Crystal record: AlGa3S2Te4 (P1)

AlGa3S2Te4 was derived from Ga2STe2 (Imm2; itself a constructed crystal) by replacing 25% of the Ga by Al in an ordered pattern.

Method
r2SCAN: meta-GGA DFT (our DFT code), gave the structure
HSE06: hybrid DFT (our DFT code), at the r2SCAN geometry
PBEsol: plane-wave DFT (our DFT code), relaxed for itself

Computing times, on virtual CPUs of a shared AMD EPYC server
Method | k-points | One run
r2SCAN (our DFT code) | 4×4×4 | 2.3 min on 1 CPU
PBEsol (our DFT code) | 4×4×4 | 74 s on 1 CPU
r2SCAN (our DFT code, second run) | 4×4×4 | 69 s on 1 CPU
DD-RSH-CAM (VASP) | 2×2×2 | not given
HSE06 (our DFT code) | 2×2×2 | 62 s on 1 CPU
One run is the wall time to compute the 10-atom cell from scratch, at fixed geometry with those k-points, plus any analysis of its bands, orbitals and charges, which differs between methods. One run of DD-RSH-CAM (VASP) leaves out the run for its permittivity.

Spin-orbit coupling is left out of the properties listed below, though the crystal holds Te. The formation energy's elemental references include the S8 molecule.

Properties
Band gap (eV): r2SCAN gives 1.95, HSE06 gives 2.47, PBEsol gives 1.43
Formation energy (eV/atom): r2SCAN gives −0.583, PBEsol gives −0.436
Volume per atom (Å³): r2SCAN gives 29.36, PBEsol gives 28.07
Mean static permittivity: r2SCAN gives 10.5, PBEsol gives 12.2
Bulk modulus (GPa): PBEsol gives 26

In r2SCAN the gap is indirect; the valence edge is mainly S p and Te p; the conduction edge is mainly Ga s and Te p.

Stability
At 0 K, r2SCAN finds no imaginary vibration at the zone centre.

Structure
data_AlGa3S2Te4
_symmetry_space_group_name_H-M 'P1'
_symmetry_Int_Tables_number 1
_cell_length_a 7.01
_cell_length_b 7.012
_cell_length_c 7.203
_cell_angle_alpha 100.06
_cell_angle_beta 100.04
_cell_angle_gamma 118.17
loop_
_atom_site_label
_atom_site_fract_x
_atom_site_fract_y
_atom_site_fract_z
S1 0.1092 0.109 0.8903
S2 0.6076 0.6087 0.3922
Al1 0.3502 0.6496 0.4996
Ga1 0.8492 0.1508 0.0007
Ga2 0.1495 0.8482 0.0004
Ga3 0.6502 0.3483 0.5014
Te1 0.2636 0.9501 0.3928
Te2 0.7619 0.4507 0.8939
Te3 0.4503 0.7636 0.892
Te4 0.9513 0.264 0.3936